Relaxed surfaces of Ba6Mg23 (Fm-3m)

Miller indices refer to the conventional cell with roughly a = 15.2 Å. A slab's termination, or an adsorbate's site, needn't be the most stable one. Unless it was free, the lattice is the bulk crystal's, which may come from another functional.

A (100) slab (6 Ba and 23 Mg atoms, net moment 0.6 μB), relaxed in RPBE with the first 13 atoms held:
29
Lattice="10.8981 0 0 0 10.8981 0 0 0 21.6078" pbc="T T F"
Mg 2.725 2.725 9.855
Mg 8.174 2.725 9.855
Mg 2.725 8.174 9.855
Mg 8.174 8.174 9.855
Ba 0 0 10.438
Mg 3.857 0 10.981
Mg 7.042 0 10.981
Mg 0 3.857 10.981
Mg 0 7.042 10.981
Mg 5.449 2.764 11.809
Mg 2.764 5.449 11.809
Mg 8.134 5.449 11.809
Mg 5.449 8.134 11.809
Mg 2.518 0 8.074
Mg 8.38 0 8.074
Mg 0 2.518 8.074
Mg 0 8.38 8.074
Mg 5.449 1.586 8.763
Mg 1.586 5.449 8.763
Mg 9.312 5.449 8.763
Mg 5.449 9.312 8.763
Ba 5.449 5.449 9.01
Mg 5.449 5.449 13.402
Mg 5.449 0 13.586
Mg 0 5.449 13.586
Ba 2.47 2.47 13.792
Ba 8.428 2.47 13.792
Ba 2.47 8.428 13.792
Ba 8.428 8.428 13.792

A (100) slab (6 Ba and 23 Mg atoms), relaxed in RPBE with the first 14 atoms held:
29
Lattice="10.8981 0 0 0 10.8981 0 0 0 21.6078" pbc="T T F"
Mg 2.518 0 6.824
Mg 8.38 0 6.824
Mg 0 2.518 6.824
Mg 0 8.38 6.824
Mg 5.449 1.586 7.513
Mg 1.586 5.449 7.513
Mg 9.312 5.449 7.513
Mg 5.449 9.312 7.513
Ba 5.449 5.449 7.76
Mg 2.725 2.725 8.605
Mg 8.174 2.725 8.605
Mg 2.725 8.174 8.605
Mg 8.174 8.174 8.605
Ba 0 0 9.188
Mg 3.778 0 9.8
Mg 7.121 0 9.8
Mg 0 3.778 9.8
Mg 0 7.121 9.8
Mg 5.449 2.811 10.341
Mg 2.811 5.449 10.341
Mg 8.087 5.449 10.341
Mg 5.449 8.087 10.341
Mg 5.449 5.449 12.047
Mg 5.449 0 12.318
Mg 0 5.449 12.318
Ba 2.571 2.571 12.532
Ba 8.327 2.571 12.532
Ba 2.571 8.327 12.532
Ba 8.327 8.327 12.532

A (100) slab with H added as an adsorbate (6 Ba, 1 H and 23 Mg atoms), relaxed in RPBE with the first 14 atoms held:
30
Lattice="10.8981 0 0 0 10.8981 0 0 0 21.6078" pbc="T T F"
Mg 2.518 0 6.824
Mg 8.38 0 6.824
Mg 0 2.518 6.824
Mg 0 8.38 6.824
Mg 5.449 1.586 7.513
Mg 1.586 5.449 7.513
Mg 9.312 5.449 7.513
Mg 5.449 9.312 7.513
Ba 5.449 5.449 7.76
Mg 2.725 2.725 8.605
Mg 8.174 2.725 8.605
Mg 2.725 8.174 8.605
Mg 8.174 8.174 8.605
Ba 0 0 9.188
Mg 7.068 0 9.719
Mg 3.79 0 9.773
Mg 0.014 3.809 9.759
Mg 0.014 7.089 9.759
Mg 2.811 5.449 10.324
Mg 5.495 2.796 10.356
Mg 8.116 5.449 10.389
Mg 5.495 8.102 10.356
Mg 5.432 5.449 11.999
H 10.088 0 12.155
Mg 5.441 0 12.274
Mg 10.885 5.449 12.286
Ba 8.577 2.262 12.379
Ba 2.547 2.547 12.449
Ba 2.547 8.351 12.449
Ba 8.577 8.636 12.379

A (100) slab with H added as an adsorbate (6 Ba, 1 H and 23 Mg atoms), relaxed in RPBE with the first 14 atoms held:
30
Lattice="10.8981 0 0 0 10.8981 0 0 0 21.6078" pbc="T T F"
Mg 2.518 0 6.824
Mg 8.38 0 6.824
Mg 0 2.518 6.824
Mg 0 8.38 6.824
Mg 5.449 1.586 7.513
Mg 1.586 5.449 7.513
Mg 9.312 5.449 7.513
Mg 5.449 9.312 7.513
Ba 5.449 5.449 7.76
Mg 2.725 2.725 8.605
Mg 8.174 2.725 8.605
Mg 2.725 8.174 8.605
Mg 8.174 8.174 8.605
Ba 0 0 9.188
Mg 0.009 7.075 9.734
Mg 3.823 10.889 9.734
Mg 7.095 0.023 9.76
Mg 10.875 3.803 9.76
Mg 5.389 2.797 10.359
Mg 2.78 5.431 10.389
Mg 8.101 5.509 10.359
Mg 5.468 8.118 10.389
Mg 5.454 5.444 11.995
Mg 0.011 5.447 12.28
H 0.336 10.562 12.252
Mg 5.451 10.887 12.28
Ba 2.277 2.249 12.362
Ba 8.329 2.569 12.445
Ba 2.325 8.573 12.391
Ba 8.649 8.621 12.362

A (100) slab with H added as an adsorbate (6 Ba, 1 H and 23 Mg atoms), relaxed in RPBE with the first 14 atoms held:
30
Lattice="10.8981 0 0 0 10.8981 0 0 0 21.6078" pbc="T T F"
Mg 2.518 0 6.824
Mg 8.38 0 6.824
Mg 0 2.518 6.824
Mg 0 8.38 6.824
Mg 5.449 1.586 7.513
Mg 1.586 5.449 7.513
Mg 9.312 5.449 7.513
Mg 5.449 9.312 7.513
Ba 5.449 5.449 7.76
Mg 2.725 2.725 8.605
Mg 8.174 2.725 8.605
Mg 2.725 8.174 8.605
Mg 8.174 8.174 8.605
Ba 0 0 9.188
Mg 3.801 0 9.697
Mg 7.079 0 9.821
Mg 0.006 3.78 9.788
Mg 0.006 7.119 9.788
Mg 8.109 5.449 10.35
Mg 5.433 2.79 10.359
Mg 2.808 5.449 10.377
Mg 5.433 8.108 10.359
Mg 5.469 5.449 12.015
Mg 5.373 0 12.339
Mg 0.051 5.449 12.301
Ba 2.575 2.361 12.533
Ba 8.374 2.549 12.503
Ba 8.374 8.349 12.503
Ba 2.575 8.537 12.533
H 3.679 0 13.382

A (100) slab with H added as an adsorbate (6 Ba, 1 H and 23 Mg atoms), relaxed in RPBE with the first 14 atoms held:
30
Lattice="10.8981 0 0 0 10.8981 0 0 0 21.6078" pbc="T T F"
Mg 2.518 0 6.824
Mg 8.38 0 6.824
Mg 0 2.518 6.824
Mg 0 8.38 6.824
Mg 5.449 1.586 7.513
Mg 1.586 5.449 7.513
Mg 9.312 5.449 7.513
Mg 5.449 9.312 7.513
Ba 5.449 5.449 7.76
Mg 2.725 2.725 8.605
Mg 8.174 2.725 8.605
Mg 2.725 8.174 8.605
Mg 8.174 8.174 8.605
Ba 0 0 9.188
Mg 3.815 0 9.75
Mg 7.083 0 9.75
Mg 0 3.815 9.75
Mg 0 7.083 9.75
Mg 5.449 2.793 10.394
Mg 2.793 5.449 10.394
Mg 8.105 5.449 10.394
Mg 5.449 8.105 10.394
Mg 5.449 5.449 12.026
H 0 0 12.267
Mg 5.449 0 12.302
Mg 0 5.449 12.302
Ba 2.316 2.316 12.38
Ba 8.582 2.316 12.38
Ba 2.316 8.582 12.38
Ba 8.582 8.582 12.38

A (100) slab with OH added as an adsorbate (6 Ba, 1 H, 23 Mg and 1 O atoms), relaxed in RPBE with the first 14 atoms held:
31
Lattice="10.8981 0 0 0 10.8981 0 0 0 21.6078" pbc="T T F"
Mg 2.518 0 6.824
Mg 8.38 0 6.824
Mg 0 2.518 6.824
Mg 0 8.38 6.824
Mg 5.449 1.586 7.513
Mg 1.586 5.449 7.513
Mg 9.312 5.449 7.513
Mg 5.449 9.312 7.513
Ba 5.449 5.449 7.76
Mg 2.725 2.725 8.605
Mg 8.174 2.725 8.605
Mg 2.725 8.174 8.605
Mg 8.174 8.174 8.605
Ba 0 0 9.188
Mg 7.083 0 9.689
Mg 3.826 0 9.821
Mg 10.893 3.782 9.791
Mg 10.893 7.116 9.791
Mg 5.46 2.806 10.348
Mg 2.803 5.449 10.343
Mg 5.46 8.092 10.348
Mg 8.079 5.449 10.371
Mg 5.434 5.449 12.036
Mg 10.847 5.449 12.309
Mg 5.495 0 12.359
Ba 2.529 2.558 12.501
Ba 2.529 8.34 12.501
Ba 8.311 2.359 12.55
Ba 8.311 8.539 12.55
O 7.218 0 13.553
H 7.022 0 14.508

A (100) slab with OH added as an adsorbate (6 Ba, 1 H, 23 Mg and 1 O atoms), relaxed in RPBE with the first 14 atoms held:
31
Lattice="10.8981 0 0 0 10.8981 0 0 0 21.6078" pbc="T T F"
Mg 2.518 0 6.824
Mg 8.38 0 6.824
Mg 0 2.518 6.824
Mg 0 8.38 6.824
Mg 5.449 1.586 7.513
Mg 1.586 5.449 7.513
Mg 9.312 5.449 7.513
Mg 5.449 9.312 7.513
Ba 5.449 5.449 7.76
Mg 2.725 2.725 8.605
Mg 8.174 2.725 8.605
Mg 2.725 8.174 8.605
Mg 8.174 8.174 8.605
Ba 0 0 9.188
Mg 3.845 0 9.728
Mg 7.154 0 9.756
Mg 10.893 3.787 9.794
Mg 10.893 7.111 9.794
Mg 5.394 2.8 10.342
Mg 8.093 5.449 10.301
Mg 5.395 8.098 10.341
Mg 2.79 5.448 10.39
Mg 5.48 5.45 11.992
Mg 5.557 -0.001 12.236
Mg 0.039 5.449 12.303
Ba 8.258 2.66 12.516
Ba 8.26 8.237 12.518
Ba 2.414 2.252 12.57
Ba 2.414 8.644 12.569
O 1.366 10.897 13.202
H 0.483 10.896 13.612

A (111) slab (12 Ba and 46 Mg atoms, net moment 0.1 μB), relaxed in r2SCAN+rVV10 with the first 29 atoms held:
58
Lattice="10.7191 0 0 -5.3596 9.2831 0 0 0 32.8944" pbc="T T F"
Mg 5.36 0.047 12.343
Mg 2.72 4.618 12.343
Mg 7.999 4.618 12.343
Mg 0 6.189 13.135
Mg 0 3.094 13.42
Mg 5.36 3.094 13.42
Mg -2.68 7.736 13.42
Mg 2.68 7.736 13.42
Mg 0 0 13.705
Mg 2.72 1.571 14.497
Mg 7.999 1.571 14.497
Mg 5.36 6.142 14.497
Ba -2.255 4.887 15.954
Ba 2.255 4.887 15.954
Ba 0 8.793 15.954
Mg 0 1.794 16.242
Mg -3.806 8.386 16.242
Mg 3.806 8.386 16.242
Mg 5.36 3.094 16.652
Mg 2.68 1.547 17.796
Mg 8.039 1.547 17.796
Mg 5.36 6.189 17.796
Mg 0 0 18.94
Mg 5.36 1.3 19.35
Mg 3.806 3.991 19.35
Mg 6.913 3.991 19.35
Ba 0 3.584 19.638
Ba -2.255 7.491 19.638
Ba 2.255 7.491 19.638
Mg 0 6.189 8.297
Mg 5.36 0.008 9.191
Mg 2.687 4.638 9.191
Mg 8.033 4.638 9.191
Mg 5.36 3.094 10.197
Mg 0 4.325 10.636
Mg -1.614 7.121 10.636
Mg 1.614 7.121 10.636
Ba 2.319 1.339 10.859
Ba 8.401 1.339 10.859
Ba 5.36 6.606 10.859
Mg 2.643 1.526 21.093
Mg 8.076 1.526 21.093
Mg 5.36 6.231 21.093
Mg 5.36 3.094 22.009
Mg 0 0 22.235
Mg 5.36 0.062 22.215
Mg 2.733 4.611 22.215
Mg 7.986 4.611 22.215
Mg 0 6.189 22.35
Mg 0 3.128 23.114
Mg -2.651 7.719 23.114
Mg 2.651 7.719 23.114
Ba 2.88 1.663 24.745
Ba 7.839 1.663 24.745
Ba 5.36 5.957 24.745
Mg -1.559 5.289 24.919
Mg 1.559 5.289 24.919
Mg 0 7.988 24.919

A (100) slab (12 Ba and 46 Mg atoms, net moment 1 μB), relaxed in r2SCAN+rVV10 with the first 24 atoms held:
58
Lattice="10.7191 0 0 0 10.7191 0 0 0 29.093" pbc="T T F"
Mg 2.68 2.68 11.69
Mg 8.039 2.68 11.69
Mg 2.68 8.039 11.69
Mg 8.039 8.039 11.69
Ba 0 0 12.29
Mg 3.806 0 12.788
Mg 6.913 0 12.788
Mg 0 3.806 12.788
Mg 0 6.913 12.788
Mg 5.36 2.72 13.613
Mg 2.72 5.36 13.613
Mg 7.999 5.36 13.613
Mg 5.36 7.999 13.613
Mg 5.36 0 15.48
Ba 2.255 2.255 15.48
Ba 8.464 2.255 15.48
Mg 0 5.36 15.48
Mg 5.36 5.36 15.48
Ba 2.255 8.464 15.48
Ba 8.464 8.464 15.48
Mg 5.36 2.72 17.346
Mg 2.72 5.36 17.346
Mg 7.999 5.36 17.346
Mg 5.36 7.999 17.346
Ba 2.866 2.866 7.726
Ba 7.853 2.866 7.726
Ba 2.866 7.853 7.726
Ba 7.853 7.853 7.726
Mg 5.36 0 7.997
Mg 0 5.36 7.997
Mg 0 0 8.372
Mg 2.694 0 9.904
Mg 8.025 0 9.904
Mg 0 2.694 9.904
Mg 0 8.025 9.904
Mg 5.36 1.622 10.554
Mg 1.622 5.36 10.554
Mg 9.097 5.36 10.554
Mg 5.36 9.097 10.554
Ba 5.36 5.36 10.97
Ba 0 0 18.119
Mg 3.793 0 18.086
Mg 6.926 0 18.086
Mg 0 3.793 18.086
Mg 0 6.926 18.086
Mg 2.717 2.717 19.258
Mg 8.002 2.717 19.258
Mg 2.717 8.002 19.258
Mg 8.002 8.002 19.258
Ba 5.36 5.36 20.012
Mg 5.36 1.529 20.328
Mg 1.529 5.36 20.328
Mg 9.19 5.36 20.328
Mg 5.36 9.19 20.328
Mg 2.379 0 20.776
Mg 8.34 0 20.776
Mg 0 2.379 20.776
Mg 0 8.34 20.776

A (110) slab (12 Ba and 46 Mg atoms, net moment 1.3 μB), relaxed in r2SCAN+rVV10 with the first 27 atoms held:
58
Lattice="10.7191 0 0 0 15.1592 0 0 0 24.9656" pbc="T T F"
Mg 0 0 11.706
Mg 5.36 0 11.706
Mg 2.639 1.866 11.706
Mg 8.08 1.866 11.706
Ba 0 4.39 11.706
Mg 3.806 4.888 11.706
Mg 6.913 4.888 11.706
Mg 5.36 7.58 11.706
Mg 3.806 10.271 11.706
Mg 6.913 10.271 11.706
Ba 0 10.769 11.706
Mg 2.639 13.293 11.706
Mg 8.08 13.293 11.706
Mg 5.36 2.691 13.26
Mg 5.36 12.468 13.26
Ba 2.255 7.58 13.961
Ba 8.464 7.58 13.961
Mg 0 1.866 14.345
Mg 0 13.293 14.345
Mg 2.68 3.79 14.386
Mg 8.039 3.79 14.386
Mg 5.36 5.713 14.427
Mg 5.36 9.446 14.427
Mg 2.68 11.369 14.386
Mg 8.039 11.369 14.386
Ba 3.104 0 14.81
Ba 7.615 0 14.81
Mg 0 4.604 8.086
Mg 0 10.555 8.086
Ba 3.012 0 8.539
Ba 7.707 0 8.539
Mg 2.69 3.723 9.109
Mg 8.029 3.723 9.109
Mg 5.36 5.578 9.108
Mg 5.36 9.581 9.108
Mg 2.69 11.436 9.109
Mg 8.029 11.436 9.109
Mg 0 1.741 9.266
Ba 2.26 7.58 9.259
Ba 8.459 7.58 9.259
Mg 0 13.418 9.266
Mg 5.36 2.6 10.111
Mg 5.36 12.559 10.111
Mg 0 4.903 15.525
Mg 0 10.256 15.525
Mg 2.686 5.821 16.928
Mg 8.033 5.821 16.928
Mg 0 7.58 16.9
Mg 5.36 7.58 16.854
Mg 2.686 9.338 16.928
Mg 8.033 9.338 16.928
Mg 0 0 16.995
Mg 1.571 2.73 17.056
Mg 9.148 2.73 17.056
Mg 1.571 12.429 17.056
Mg 9.148 12.429 17.056
Ba 5.36 3.287 17.214
Ba 5.36 11.872 17.214

A (210) slab (18 Ba and 69 Mg atoms, net moment 2.8 μB), relaxed in r2SCAN+rVV10 with the first 33 atoms held:
87
Lattice="15.1592 0 0 -7.5796 16.9485 0 0 0 26.0206" pbc="T T F"
Mg -1.866 7.665 11.29
Mg 1.866 7.665 11.29
Mg -5.713 16.114 11.341
Mg 5.713 16.114 11.341
Mg 4.888 6.558 11.659
Mg 10.271 6.558 11.659
Ba 7.58 13.022 11.882
Mg 0 5.085 12.15
Mg 7.58 5.085 12.15
Mg -3.79 13.559 12.15
Mg 3.79 13.559 12.15
Ba 0 14.096 12.418
Mg 4.888 3.611 12.641
Mg 10.271 3.611 12.641
Mg 1.866 2.504 13.01
Mg 13.293 2.504 13.01
Mg -1.866 11.004 12.959
Mg 1.866 11.004 12.959
Ba 7.58 8.743 13.308
Mg 2.691 5.576 13.624
Mg 12.468 5.576 13.624
Mg 0 0 13.845
Ba 4.39 0 13.845
Ba 10.769 0 13.845
Mg -3.79 8.474 13.845
Mg 3.79 8.474 13.845
Mg -4.888 11.373 14.066
Mg 4.888 11.373 14.066
Ba 0 8.206 14.382
Mg 5.713 5.945 14.731
Mg 9.446 5.945 14.731
Mg -5.713 14.445 14.679
Mg 5.713 14.445 14.679
Mg -4.816 16.703 8.311
Mg 4.816 16.703 8.311
Mg 5.88 1.055 8.371
Mg 9.279 1.055 8.371
Ba 0 6.683 8.453
Mg 7.58 15.288 8.814
Mg 3.824 6.615 8.873
Mg 11.335 6.615 8.873
Ba 7.58 7.218 8.96
Mg 0 15.4 8.984
Mg -4.846 13.789 9.266
Mg 4.846 13.789 9.266
Mg 5.691 4.076 9.679
Mg 9.468 4.076 9.679
Mg -1.703 12.78 9.727
Mg 1.703 12.78 9.727
Ba 0 1.975 9.773
Ba -4.261 10.146 10.283
Ba 4.261 10.146 10.283
Mg -2.677 15.747 10.275
Mg 2.677 15.747 10.275
Mg 3.749 1.699 10.492
Mg 11.411 1.699 10.492
Mg 0 10.136 10.595
Mg 2.588 4.573 10.656
Mg 12.572 4.573 10.656
Ba 7.58 1.38 11.398
Mg -2.654 13.344 14.99
Mg 2.654 13.344 14.99
Mg 0 11.819 15.431
Mg 3.728 3.435 15.506
Mg 11.431 3.435 15.506
Mg 7.58 12.002 15.594
Ba 7.58 3.076 15.736
Ba 0 3.915 15.85
Mg -2.734 10.343 16.052
Mg 2.734 10.343 16.052
Mg 1.72 0.776 16.164
Mg 13.44 0.776 16.164
Mg 5.831 9.491 16.366
Mg 9.328 9.491 16.366
Mg 7.58 7.001 16.838
Ba 0 15.758 16.767
Mg -4.846 12.38 17.063
Mg 4.846 12.38 17.063
Mg -3.832 15.208 17.144
Mg 3.832 15.208 17.144
Mg 4.54 1.178 17.314
Mg 10.619 1.178 17.314
Ba 3.482 6.827 17.309
Ba 11.677 6.827 17.309
Mg -1.681 12.741 17.831
Mg 1.681 12.741 17.831
Ba 7.58 15.036 17.853

A (531) slab (24 Ba and 92 Mg atoms, net moment 0.4 μB), relaxed in r2SCAN+rVV10 with the first 47 atoms held:
116
Lattice="18.5661 0 0 -3.0944 18.3064 0 0 0 25.9161" pbc="T T F"
Ba 1.792 3.938 11.002
Mg 14.575 4.692 11.084
Ba 9.773 12.387 11.407
Mg 7.712 15.402 11.389
Mg -1.571 15.473 11.428
Mg 6.189 0.136 11.493
Mg 9.283 6.253 11.467
Mg 0 0 11.744
Mg 9.283 0 11.744
Mg -1.547 9.153 11.744
Mg 7.736 9.153 11.744
Mg -1.794 12.25 11.66
Mg 17.266 6.057 11.827
Mg 6.189 12.054 12.02
Mg 9.283 18.17 11.994
Mg 17.042 2.833 12.059
Mg 7.759 2.905 12.098
Ba 5.699 5.919 12.08
Mg 0.897 13.614 12.403
Ba 13.68 14.368 12.486
Mg 14.575 7.421 12.57
Mg 12.424 17.791 12.69
Ba 4.397 15.114 12.891
Mg 4.642 2.354 13.025
Mg 13.925 2.354 13.025
Mg 3.094 11.507 13.025
Ba 1.792 7.9 13.158
Mg 12.33 5.222 13.36
Mg 10.18 15.593 13.48
Ba 11.075 8.646 13.564
Mg 5.292 9.4 13.647
Mg 1.524 1.803 13.952
Mg 10.807 1.874 13.99
Mg 0 10.96 14.029
Ba 0.49 17.095 13.97
Mg 15.472 4.844 14.055
Mg 7.489 16.957 14.222
Mg 0 4.707 14.306
Mg 9.283 4.707 14.306
Mg -1.547 13.861 14.306
Mg 7.736 13.861 14.306
Mg 7.983 10.764 14.389
Mg 3.094 4.571 14.557
Mg 7.759 7.54 14.621
Ba 14.982 10.626 14.642
Mg 15.472 16.761 14.582
Mg 17.042 7.612 14.66
Ba -1.373 16.802 7.966
Mg 2.981 1.957 8.133
Mg 1.427 11.315 8.052
Mg 10.705 11.452 8.137
Mg 10.161 6.226 8.431
Ba 7.726 17.376 8.363
Mg 9.064 14.028 8.51
Mg 2.159 18.295 8.505
Ba 0.5 7.645 8.727
Mg 12.356 13.929 8.902
Mg -1.511 10.736 8.964
Mg 7.754 10.876 9.043
Mg -0.002 1.52 9.095
Mg 7.509 7.615 9.079
Mg 7.972 1.321 9.254
Mg 17.087 4.392 9.284
Mg 7.772 4.471 9.252
Mg 15.423 13.659 9.257
Ba 15.027 1.199 9.449
Mg -0.085 13.551 9.446
Mg 6.103 13.667 9.413
Mg 15.522 7.262 9.571
Mg 4.444 16.362 9.551
Mg 13.994 16.556 9.674
Mg 10.196 8.955 9.784
Ba 4.37 9.74 9.817
Mg 5.299 2.745 9.984
Mg 3.049 13.248 10.028
Ba 13.658 10.401 10.209
Mg 1.451 16.004 10.439
Mg 10.787 16.036 10.408
Ba 11.083 3.171 10.499
Mg 12.38 6.799 10.471
Mg 3.025 0.478 10.853
Mg 0.929 10.863 10.969
Mg 13.297 0.07 14.983
Ba 7.436 0.74 15.116
Mg 5.231 12.137 15.208
Mg 6.283 4.185 15.292
Ba 16.782 1.546 15.539
Mg 4.775 7.036 15.633
Mg 13.985 6.976 15.635
Mg 12.389 16.21 15.575
Mg 3.108 9.722 15.926
Ba 11.183 12.587 15.949
Mg 3.997 1.983 16.044
Ba 1.786 13.203 16.237
Mg 14.611 14.079 16.223
Mg 10.76 6.425 16.363
Mg 1.751 6.685 16.502
Mg 9.273 15.75 16.465
Ba 12.838 3.517 16.612
Mg 0.001 9.376 16.641
Mg 6.231 9.549 16.665
Mg 1.556 0.254 16.796
Mg 10.754 0.324 16.768
Mg 1.311 3.407 16.8
Mg 9.315 9.348 16.786
Mg 9.335 3.206 16.883
Mg 7.771 12.276 17.026
Mg -1.267 15.407 16.983
Mg 12.399 9.053 17.11
Mg -1.631 12.171 17.066
Ba 5.757 15.362 17.246
Mg 4.076 4.727 17.455
Mg 15.565 9.125 17.583
Mg 14.631 16.818 17.61
Ba 17.012 5.713 17.679
Ba 7.573 6.207 18.045

A (331) slab (18 Ba and 69 Mg atoms, net moment 1.7 μB), relaxed in r2SCAN+rVV10 with the first 40 atoms held:
87
Lattice="10.7191 0 0 5.3596 23.3618 0 0 0 27.9721" pbc="T T F"
Mg 2.639 0.643 11.806
Mg 8.08 0.643 11.806
Ba 8.464 10.354 11.834
Ba 12.975 10.354 11.834
Mg 5.36 12.277 11.859
Mg 5.36 5.435 12.272
Ba 5.36 21.548 12.385
Mg 9.166 21.063 12.499
Mg 12.273 21.063 12.499
Mg 5.36 8.644 12.715
Mg 10.719 13.329 12.726
Mg 2.68 6.763 13.117
Mg 8.039 6.763 13.117
Mg 10.719 18.444 13.117
Mg 5.36 0.196 13.507
Mg 10.719 4.881 13.518
Mg 9.166 15.824 13.734
Mg 12.273 15.824 13.734
Ba 5.36 15.339 13.848
Mg 10.719 8.09 13.961
Mg 10.719 1.248 14.375
Ba 3.104 3.171 14.399
Ba 7.615 3.171 14.399
Mg 7.999 12.882 14.427
Mg 13.44 12.882 14.427
Mg 5.36 11.066 14.855
Mg 10.719 11.066 14.855
Mg 8.039 22.747 14.855
Mg 13.399 22.747 14.855
Mg 2.72 9.25 15.284
Mg 7.999 9.25 15.284
Ba 7.615 18.961 15.312
Ba 13.823 18.961 15.312
Mg 10.719 20.884 15.336
Mg 10.719 14.042 15.75
Ba 5.36 6.793 15.863
Mg 1.554 6.308 15.977
Mg 9.166 6.308 15.977
Mg 10.719 17.251 16.193
Mg 5.36 21.936 16.204
Mg 8.056 5.33 8.145
Ba 7.62 1.688 8.275
Ba 2.981 1.757 8.305
Mg 10.602 3.488 8.8
Mg 5.353 20.562 8.884
Mg 5.291 4.668 9.197
Mg 10.675 0.271 9.473
Mg 8.047 21.609 9.699
Mg 13.376 21.589 9.712
Mg 10.72 19.766 10.129
Mg 6.899 7.201 10.25
Mg 5.358 14.853 10.211
Ba 10.723 6.686 10.335
Mg 3.787 7.181 10.31
Mg 10.703 22.898 10.42
Ba 7.609 17.923 10.742
Ba 13.834 17.922 10.741
Mg 2.604 4.24 10.917
Mg 8.07 4.187 11.025
Mg 10.722 15.968 11.02
Mg 5.333 2.457 11.311
Mg 8.054 14.154 11.442
Mg 13.384 14.155 11.441
Mg 10.746 2.474 11.619
Mg 10.707 3.642 16.528
Mg 8.078 15.347 16.613
Mg 13.358 15.367 16.611
Mg 5.353 13.502 16.916
Mg 10.683 8.817 16.987
Mg 1.567 1.019 17.213
Mg 9.143 1.015 17.216
Mg 5.359 16.696 17.438
Ba 5.357 0.541 17.494
Mg 5.271 9.948 17.714
Mg 8.045 21.358 17.792
Mg 13.388 21.357 17.79
Ba 8.419 11.718 17.943
Ba 12.968 11.789 17.922
Mg 10.713 19.619 18.127
Mg 2.705 8.138 18.161
Mg 5.358 19.641 18.153
Mg 8.024 17.959 18.601
Mg 13.402 17.971 18.606
Mg 3.772 15.011 19.444
Mg 6.931 14.97 19.428
Ba 10.712 15.651 19.469
Mg 5.317 12.389 19.83

A (221) slab (30 Ba and 115 Mg atoms, net moment 1.4 μB), relaxed in r2SCAN+rVV10 with the first 81 atoms held:
145
Lattice="10.7191 0 0 0 32.1574 0 0 0 31.3253" pbc="T T F"
Mg 2.639 1.814 12.312
Mg 8.08 1.814 12.312
Mg 5.36 6.628 12.257
Mg 5.36 25.918 12.273
Mg 5.36 9.867 12.35
Mg 1.554 17.114 12.587
Mg 9.166 17.114 12.587
Ba 5.36 16.645 12.753
Mg 2.68 8.039 12.953
Mg 8.039 8.039 12.953
Mg 2.68 24.118 12.953
Mg 8.039 24.118 12.953
Ba 0 31.592 13.153
Mg 3.806 31.122 13.319
Mg 6.913 31.122 13.319
Mg 0 6.212 13.556
Mg 0 9.45 13.649
Mg 2.72 14.265 13.594
Mg 7.999 14.265 13.594
Mg 0 22.318 13.633
Ba 3.104 20.404 13.816
Ba 7.615 20.404 13.816
Mg 5.36 1.554 14.052
Mg 0 12.506 14.216
Mg 5.36 12.506 14.216
Mg 5.36 28.584 14.216
Mg 5.36 23.458 14.381
Ba 3.104 4.608 14.616
Ba 7.615 4.608 14.616
Mg 0 2.693 14.8
Mg 2.72 10.746 14.838
Mg 7.999 10.746 14.838
Mg 0 15.561 14.784
Mg 0 18.799 14.877
Mg 3.806 26.047 15.113
Mg 6.913 26.047 15.113
Ba 0 25.577 15.28
Mg 2.68 0.893 15.48
Mg 8.039 0.893 15.48
Mg 2.68 16.972 15.48
Mg 8.039 16.972 15.48
Ba 5.36 8.367 15.68
Mg 1.554 7.897 15.846
Mg 9.166 7.897 15.846
Mg 5.36 15.145 16.082
Mg 2.639 23.198 16.121
Mg 8.08 23.198 16.121
Mg 5.36 18.383 16.175
Mg 5.36 31.251 16.159
Ba 2.255 29.336 16.343
Ba 8.464 29.336 16.343
Mg 0 10.486 16.578
Mg 0 5.36 16.743
Mg 0 21.438 16.743
Mg 5.36 21.438 16.743
Mg 0 0.233 16.908
Ba 2.255 13.54 17.143
Ba 8.464 13.54 17.143
Mg 5.36 11.626 17.327
Mg 5.36 24.493 17.31
Mg 2.639 19.679 17.365
Mg 8.08 19.679 17.365
Mg 5.36 27.732 17.403
Mg 1.554 2.822 17.64
Mg 9.166 2.822 17.64
Ba 5.36 2.352 17.806
Mg 2.68 9.826 18.006
Mg 8.039 9.826 18.006
Mg 2.68 25.905 18.006
Mg 8.039 25.905 18.006
Ba 0 17.299 18.206
Mg 3.806 16.83 18.372
Mg 6.913 16.83 18.372
Mg 0 24.077 18.609
Mg 2.72 32.13 18.647
Mg 7.999 32.13 18.647
Mg 0 8.026 18.686
Mg 0 27.316 18.702
Ba 3.104 6.111 18.869
Ba 7.615 6.111 18.869
Mg 5.36 19.419 19.105
Mg 8.084 6.036 8.156
Ba 7.643 2.464 8.705
Ba 3.003 2.555 8.723
Mg 10.623 4.326 9.016
Mg 5.313 5.544 9.294
Mg 5.282 10.738 9.374
Mg 0 30.23 9.797
Mg 10.7 1.19 10.048
Mg 6.909 8.181 10.014
Mg 3.784 8.148 10.057
Ba 0.013 7.706 10.154
Mg 8.025 31.343 10.507
Mg 2.687 31.366 10.486
Mg 2.693 15.072 10.606
Mg 5.348 0.555 11.045
Mg 2.605 5.323 11.039
Mg 5.361 29.565 11.108
Mg 8.084 5.29 11.154
Ba 8.388 11.548 11.241
Ba 2.278 11.491 11.279
Mg 5.278 13.341 11.263
Mg 5.338 3.563 11.615
Mg -0.001 24.605 11.659
Mg 0.022 3.622 11.927
Mg 10.676 14.511 11.853
Mg 10.698 19.706 11.896
Ba 2.241 27.788 11.882
Ba 8.482 27.784 11.875
Mg 5.377 30.429 19.076
Mg 5.347 14.227 19.198
Mg 10.696 30.394 19.33
Mg 5.355 9.154 19.443
Mg 10.672 20.545 19.587
Ba 3.043 22.415 19.734
Ba 7.689 22.459 19.715
Mg 2.719 28.675 19.801
Mg 10.708 1.252 19.939
Mg 10.717 4.469 19.882
Mg 7.957 28.656 19.901
Mg 3.792 11.693 20.186
Mg 6.912 11.693 20.183
Mg 8.103 18.867 20.345
Mg 2.628 2.67 20.533
Mg 8.071 2.654 20.538
Ba 10.713 11.264 20.5
Mg 9.146 25.795 20.839
Ba 5.37 26.265 20.791
Mg 1.545 25.748 20.901
Mg 5.338 0.815 21.104
Mg 2.654 8.762 21.066
Mg 8.047 8.764 21.072
Mg 5.351 4.126 21.18
Mg 5.35 7.12 21.642
Mg 10.706 7.063 21.586
Mg 10.669 28.379 21.66
Mg 5.252 29.595 21.956
Mg 2.668 5.512 22.233
Mg 8.024 5.499 22.235
Ba 2.264 31.44 22.307
Ba 8.383 31.38 22.299
Mg 2.711 27.828 22.802
Mg 6.913 2.623 23.313
Mg 3.776 2.667 23.318
Ba 10.701 3.298 23.34
